Relaxed surfaces of ScMgCu4 (F-43m)

Miller indices refer to the conventional cell with roughly a = 7.0 Å. A slab's termination, or an adsorbate's site, needn't be the most stable one. Unless it was free, the lattice is the bulk crystal's, which may come from another functional.

A (111) slab (16 Cu, 4 Mg and 4 Sc atoms), relaxed in r2SCAN with the first 8 atoms held:
24
Lattice="4.951 0 0 -2.4755 4.2877 0 0 0 29.5558" pbc="T T F"
Cu 2.475 1.429 11.992
Sc 0 2.858 12.503
Cu 1.233 0.712 14.021
Cu 3.718 0.712 14.021
Cu 2.475 2.864 14.021
Mg 0 2.858 15.535
Cu 0 0 16.034
Sc 2.475 1.429 16.545
Mg 2.475 1.429 7.384
Cu 0 2.858 7.954
Sc 0 0 8.574
Cu 2.475 0.005 9.981
Cu 1.242 2.141 9.981
Cu 3.709 2.141 9.981
Mg 0 0 11.539
Cu 0 1.431 18.07
Cu -1.236 3.572 18.07
Cu 1.236 3.572 18.07
Mg 2.475 1.429 19.558
Cu 0 2.858 20.055
Sc 0 0 20.624
Cu 2.475 0.019 22.002
Cu 1.254 2.134 22.002
Cu 3.697 2.134 22.002

A (111) slab (16 Cu, 4 Mg and 4 Sc atoms), relaxed in r2SCAN with the first 8 atoms held:
24
Lattice="4.951 0 0 -2.4755 4.2877 0 0 0 29.5519" pbc="T T F"
Mg 0 0 13.006
Cu 2.475 1.429 13.506
Sc 0 2.858 14.017
Cu 1.233 0.712 15.535
Cu 3.718 0.712 15.535
Cu 2.475 2.864 15.535
Mg 0 2.858 17.049
Cu 0 0 17.548
Cu 0 1.404 7.6
Cu -1.259 3.586 7.6
Cu 1.259 3.586 7.6
Mg 2.475 1.429 8.793
Cu 0 2.858 9.508
Sc 0 0 10.005
Cu 2.475 0.009 11.498
Cu 1.245 2.139 11.498
Cu 3.706 2.139 11.498
Sc 2.475 1.429 18.037
Cu 0 1.434 19.576
Cu -1.234 3.571 19.576
Cu 1.234 3.571 19.576
Mg 2.475 1.429 21.074
Cu 0 2.858 21.594
Sc 0 0 21.955

A (311) slab (20 Cu, 5 Mg and 5 Sc atoms), relaxed in r2SCAN with the first 11 atoms held:
30
Lattice="4.951 0 0 -2.4755 8.2102 0 0 0 24.6648" pbc="T T F"
Cu 1.243 2.611 10.621
Cu 3.708 2.611 10.621
Cu 0 6.715 10.613
Mg 2.475 5.225 10.882
Cu 2.475 0.752 11.672
Sc 0 4.478 12.465
Cu 2.475 2.983 12.724
Cu -1.243 7.089 12.732
Cu 1.243 7.089 12.732
Mg 0 1.493 12.993
Cu 2.475 5.23 13.783
Cu 2.475 8.193 7.697
Sc 2.475 3.757 8.338
Cu 0 2.211 8.518
Mg 2.475 0.66 8.592
Cu -1.258 6.298 8.578
Cu 1.258 6.298 8.578
Cu 0 4.454 9.526
Sc 0 0.033 10.314
Sc 2.475 0.769 14.57
Cu 1.238 3.368 14.845
Cu 3.713 3.368 14.845
Cu 2.475 7.45 14.815
Mg 0 5.977 15.084
Cu 0 1.514 15.935
Sc 2.475 5.234 16.615
Cu -1.189 7.828 16.814
Cu 1.189 7.828 16.814
Cu 0 3.818 16.867
Mg 2.475 2.158 17.219

A (100) slab (32 Cu, 8 Mg and 8 Sc atoms), relaxed in r2SCAN:
48
Lattice="7.0017 0 0 0 7.0017 0 0 0 28.9034" pbc="T T F"
Mg 5.251 1.75 7.562
Cu 2.693 0.995 8.417
Cu 0.808 2.506 8.417
Cu 6.007 4.309 8.417
Cu 4.496 6.193 8.417
Sc 3.38 3.622 9.182
Sc 0.121 6.881 9.182
Cu 4.383 0.882 10.116
Cu 6.12 2.619 10.116
Cu 0.869 4.37 10.056
Cu 2.632 6.133 10.056
Mg 1.75 1.75 10.959
Mg 5.251 5.251 10.959
Cu 6.142 0.86 11.822
Cu 4.361 2.641 11.822
Cu 2.63 4.372 11.823
Cu 0.871 6.131 11.823
Sc 3.505 0.004 12.71
Sc 6.998 3.497 12.71
Cu 0.873 0.867 13.578
Cu 2.628 2.634 13.578
Cu 4.368 4.374 13.578
Cu 6.135 6.129 13.578
Mg 5.251 1.75 14.453
Mg 1.75 5.251 14.45
Cu 2.634 0.873 15.325
Cu 0.867 2.628 15.325
Cu 6.129 4.368 15.325
Cu 4.374 6.135 15.325
Sc 3.497 3.505 16.193
Sc 0.004 6.998 16.193
Cu 4.372 0.871 17.08
Cu 6.131 2.63 17.08
Cu 0.86 4.361 17.081
Cu 2.641 6.142 17.081
Mg 1.75 1.75 17.945
Mg 5.251 5.251 17.945
Cu 6.133 0.869 18.847
Cu 4.37 2.632 18.847
Cu 2.619 4.383 18.788
Cu 0.882 6.12 18.788
Sc 3.622 0.121 19.722
Sc 6.881 3.38 19.722
Cu 0.995 0.808 20.486
Cu 2.506 2.693 20.486
Cu 4.309 4.496 20.486
Cu 6.193 6.007 20.486
Mg 1.75 5.251 21.341

A (110) slab (20 Cu, 5 Mg and 5 Sc atoms), relaxed in r2SCAN:
30
Lattice="4.951 0 0 0 7.0017 0 0 0 27.2869" pbc="T T F"
Cu 0 2.774 7.654
Mg 0 5.378 8.516
Cu 1.245 0.879 8.79
Cu 3.706 0.879 8.79
Sc 2.475 3.47 8.785
Cu 2.475 6.059 9.808
Cu 0 2.622 9.991
Sc 0 6.913 11.127
Mg 2.475 1.708 11.211
Cu 1.242 4.36 11.173
Cu 3.709 4.36 11.173
Cu 0 2.628 12.409
Cu 2.475 6.133 12.388
Cu 1.232 0.852 13.643
Cu 3.719 0.852 13.643
Sc 2.475 3.495 13.643
Mg 0 5.247 13.643
Cu 0 2.628 14.878
Cu 2.475 6.133 14.899
Mg 2.475 1.708 16.076
Cu 1.242 4.36 16.114
Cu 3.709 4.36 16.114
Sc 0 6.913 16.16
Cu 0 2.622 17.296
Cu 2.475 6.059 17.479
Cu 1.245 0.879 18.497
Cu 3.706 0.879 18.497
Sc 2.475 3.47 18.501
Mg 0 5.378 18.771
Cu 0 2.774 19.633

A (331) slab (28 Cu, 7 Mg and 7 Sc atoms), relaxed in r2SCAN with the first 16 atoms held:
42
Lattice="4.951 0 0 2.4755 10.7904 0 0 0 25.9472" pbc="T T F"
Cu 2.475 0.002 11.26
Cu 3.718 5.392 11.266
Cu 6.184 5.392 11.266
Mg 2.475 2.84 11.867
Cu 2.475 7.387 12.072
Sc 4.951 1.136 12.269
Cu 4.951 3.978 12.866
Cu 3.708 9.367 12.872
Cu 6.193 9.367 12.872
Mg 4.951 6.815 13.474
Cu 2.475 0.572 13.678
Sc 2.475 5.111 13.875
Cu 1.243 2.552 14.478
Cu 3.708 2.552 14.478
Cu 2.475 7.953 14.472
Mg 0 0 15.08
Sc 4.951 0.134 7.703
Cu 4.951 2.982 8.174
Cu 3.706 8.332 8.251
Cu 6.196 8.332 8.251
Mg 4.951 5.776 8.463
Cu 4.951 10.308 8.825
Sc 2.475 3.905 9.077
Cu 2.475 6.712 9.568
Cu 1.249 1.436 9.683
Cu 3.702 1.436 9.683
Mg 2.475 9.652 10.332
Cu 4.951 3.421 10.511
Sc 4.951 7.888 10.652
Cu 4.951 4.549 15.278
Sc 4.951 9.083 15.451
Cu 2.475 1.161 16.049
Cu 3.717 6.55 16.087
Cu 6.185 6.55 16.087
Mg 2.475 4.156 16.881
Cu 2.475 8.544 16.885
Sc 4.951 2.278 17.034
Cu 4.951 5.064 17.598
Cu 3.719 10.488 17.604
Cu 6.183 10.488 17.604
Mg 4.951 7.943 18.15
Cu 2.475 1.798 18.306

A (211) slab (32 Cu, 8 Mg and 8 Sc atoms), relaxed in r2SCAN with the first 18 atoms held:
48
Lattice="4.951 0 0 0 12.1273 0 0 0 25.6274" pbc="T T F"
Cu 1.233 10.609 11.031
Cu 3.718 10.609 11.031
Mg 0 1.011 11.743
Cu 2.475 2.525 11.738
Sc 0 4.042 11.743
Cu 0 8.596 11.743
Cu 1.243 6.567 12.461
Cu 3.708 6.567 12.461
Sc 2.475 0 13.172
Cu 2.475 4.554 13.172
Mg 2.475 9.095 13.172
Cu 0 10.609 13.167
Cu 1.233 2.525 13.89
Cu 3.718 2.525 13.89
Cu 0 0.511 14.602
Mg 0 5.053 14.602
Cu 2.475 6.567 14.596
Sc 0 8.085 14.602
Mg 2.475 0.972 7.402
Cu 0 2.404 7.52
Sc 2.475 4.057 7.562
Cu 2.475 8.569 7.718
Cu 1.259 6.529 8.243
Cu 3.692 6.529 8.243
Mg 0 9.052 8.699
Cu 0 4.539 8.82
Cu 2.475 10.671 8.839
Sc 0 0.032 8.98
Cu 1.25 2.548 9.617
Cu 3.701 2.548 9.617
Cu 2.475 0.514 10.322
Mg 2.475 5.066 10.35
Cu 0 6.543 10.33
Sc 2.475 8.115 10.292
Cu 1.236 10.608 15.322
Cu 3.715 10.608 15.322
Mg 2.475 1.018 16.005
Cu 0 2.505 15.993
Sc 2.475 4.08 16.043
Cu 2.475 8.586 16.075
Cu 1.206 6.563 16.689
Cu 3.745 6.563 16.689
Cu 0 4.542 17.345
Cu 2.475 10.7 17.385
Sc 0 12.126 17.38
Mg 0 8.996 17.468
Cu 1.276 2.508 18.014
Cu 3.675 2.508 18.014

A (210) slab (28 Cu, 7 Mg and 7 Sc atoms), relaxed in r2SCAN with the first 16 atoms held:
42
Lattice="7.0017 0 0 -3.5009 7.8281 0 0 0 25.8654" pbc="T T F"
Mg 1.75 0.783 10.974
Cu 0.872 3.521 11.361
Cu 2.629 7.432 11.367
Sc 0 6.263 11.757
Cu 2.629 5.093 12.147
Cu 4.373 1.176 12.153
Mg -1.75 3.914 12.54
Cu 2.629 2.735 12.933
Cu -2.629 6.652 12.927
Sc 0 1.566 13.323
Cu 2.629 0.396 13.713
Cu 0.872 4.307 13.719
Mg 1.75 7.045 14.105
Cu 4.373 1.956 14.492
Cu -0.872 5.867 14.498
Sc 3.501 4.697 14.888
Cu 2.713 3.441 7.704
Mg 5.251 2.506 7.931
Cu 2.634 1.167 8.407
Cu 4.257 5.096 8.375
Sc -3.461 7.8 8.757
Cu 0.818 2.661 9.011
Cu -0.91 6.676 9.116
Mg 1.562 5.432 9.201
Cu 4.437 0.301 9.716
Cu -0.882 4.311 9.834
Sc 3.453 3.17 10.212
Cu 6.104 1.949 10.579
Cu 4.364 5.885 10.629
Cu -0.868 3.514 15.243
Cu -2.641 7.421 15.268
Mg 1.767 2.325 15.645
Cu 0.846 5.079 16.016
Cu 6.077 1.165 16.096
Sc 3.533 0.009 16.476
Cu 4.358 2.817 16.818
Cu 2.599 6.662 16.864
Mg -1.923 5.557 17.437
Cu 0.923 0.458 17.476
Cu 2.577 4.235 17.475
Sc -0.1 3.096 17.819
Cu 0.686 5.737 18.253
